Relaxed surfaces of ZnFeRh2 (P4/mmm)

Miller indices refer to the conventional cell with roughly a = 3.0 Å, c = 6.0 Å. A slab's termination, or an adsorbate's site, needn't be the most stable one. Unless it was free, the lattice is the bulk crystal's, which may come from another functional.

A (001) slab (3 Fe, 6 Rh and 3 Zn atoms, net moment 14.2 μB), relaxed in r2SCAN with the first 6 atoms held:
12
Lattice="2.9927 0 0 0 2.9927 0 0 0 30.6665" pbc="T T F"
Rh 1.496 1.496 11.605
Zn 0 0 13.116
Rh 1.496 1.496 14.627
Fe 0 0 16.089
Rh 1.496 1.496 17.551
Zn 0 0 19.061
Zn 0 0 7.26
Rh 1.496 1.496 8.668
Fe 0 0 10.156
Rh 1.496 1.496 20.561
Fe 0 0 22.054
Rh 1.496 1.496 23.43

A (001) slab (6 Fe, 12 Rh and 6 Zn atoms, net moment 28.7 μB), relaxed in r2SCAN:
24
Lattice="2.9927 0 0 0 5.9854 0 0 0 32.1772" pbc="T T F"
Zn 0 0 7.347
Rh 1.496 1.56 8.706
Rh 1.496 4.425 8.706
Fe 0 0 10.097
Fe 0 2.993 10.184
Rh 1.496 1.485 11.606
Rh 1.496 4.5 11.606
Zn 0 0 13.123
Zn 0 2.993 13.115
Rh 1.496 1.496 14.628
Rh 1.496 4.49 14.628
Fe 0 0 16.089
Fe 0 2.993 16.088
Rh 1.496 1.497 17.55
Rh 1.496 4.489 17.55
Zn 0 0 19.063
Zn 0 2.993 19.054
Rh 1.496 1.508 20.571
Rh 1.496 4.478 20.571
Fe 0 0 21.993
Fe 0 2.993 22.08
Rh 1.496 1.432 23.472
Rh 1.496 4.553 23.472
Zn 0 2.993 24.831

A (110) slab (5 Fe, 10 Rh and 5 Zn atoms, net moment 23.6 μB), relaxed in r2SCAN:
20
Lattice="4.2323 0 0 0 5.9457 0 0 0 22.8046" pbc="T T F"
Zn 0 0 7.087
Rh 2.116 1.498 7.24
Fe 0 2.973 7.22
Rh 2.116 4.447 7.24
Zn 2.116 0 9.305
Rh 0 1.509 9.285
Fe 2.116 2.973 9.269
Rh 0 4.437 9.285
Zn 0 0 11.402
Rh 2.116 1.516 11.402
Fe 0 2.973 11.402
Rh 2.116 4.429 11.402
Zn 2.116 0 13.5
Rh 0 1.509 13.519
Fe 2.116 2.973 13.536
Rh 0 4.437 13.519
Rh 2.116 1.498 15.565
Fe 0 2.973 15.585
Rh 2.116 4.447 15.565
Zn 0 0 15.718

A (102) slab (5 Fe, 10 Rh and 5 Zn atoms, net moment 24 μB), relaxed in r2SCAN:
20
Lattice="2.9927 0 0 0 8.4366 0 0 0 22.811" pbc="T T F"
Zn 0 4.224 7.128
Fe 0 0.029 7.23
Rh 1.496 6.384 7.243
Rh 1.496 2.079 7.254
Zn 0 2.054 9.325
Rh 1.496 4.174 9.305
Fe 0 6.264 9.265
Rh 1.496 8.369 9.282
Rh 1.496 2.074 11.446
Fe 0 4.162 11.405
Rh 1.496 6.25 11.365
Zn 0 8.381 11.405
Fe 0 2.061 13.546
Rh 1.496 4.151 13.506
Zn 0 6.27 13.486
Rh 1.496 8.392 13.529
Rh 1.496 1.941 15.568
Rh 1.496 6.245 15.557
Fe 0 8.296 15.581
Zn 0 4.1 15.683

A (103) slab (14 Fe, 28 Rh and 14 Zn atoms, net moment 67 μB), relaxed in r2SCAN:
56
Lattice="2.9927 0 0 0 21.5368 0 0 0 25.9069" pbc="T T F"
Zn 0 0.154 7.248
Rh 1.496 2.201 7.663
Rh 1.496 12.935 7.73
Fe 0 4.223 8.07
Fe 0 14.913 8.103
Rh 1.496 6.21 8.483
Rh 1.496 16.911 8.487
Zn 0 8.313 8.744
Zn 0 19.029 8.707
Rh 1.496 21.071 9.206
Rh 1.496 10.364 9.255
Fe 0 1.646 9.618
Fe 0 12.4 9.656
Rh 1.496 3.709 10.058
Rh 1.496 14.461 10.105
Zn 0 5.781 10.515
Zn 0 16.546 10.521
Rh 1.496 7.866 10.89
Rh 1.496 18.633 10.878
Fe 0 9.917 11.256
Fe 0 20.674 11.269
Rh 1.496 1.197 11.651
Rh 1.496 11.971 11.701
Zn 0 3.282 12.137
Zn 0 14.043 12.181
Rh 1.496 5.365 12.59
Rh 1.496 16.132 12.596
Fe 0 7.42 12.953
Fe 0 18.188 12.953
Rh 1.496 9.474 13.317
Rh 1.496 20.244 13.311
Zn 0 0.796 13.726
Zn 0 11.557 13.77
Rh 1.496 2.868 14.206
Rh 1.496 13.642 14.255
Fe 0 15.701 14.638
Fe 0 4.922 14.651
Rh 1.496 6.973 15.017
Rh 1.496 17.743 15.029
Zn 0 9.058 15.392
Zn 0 19.829 15.386
Rh 1.496 0.378 15.802
Rh 1.496 11.13 15.849
Fe 0 2.439 16.251
Fe 0 13.193 16.289
Rh 1.496 4.475 16.652
Rh 1.496 15.305 16.7
Zn 0 6.526 17.163
Zn 0 17.346 17.2
Rh 1.496 8.629 17.423
Rh 1.496 19.465 17.419
Fe 0 10.616 17.837
Fe 0 21.462 17.803
Rh 1.496 1.904 18.177
Rh 1.496 12.638 18.243
Zn 0 14.685 18.659
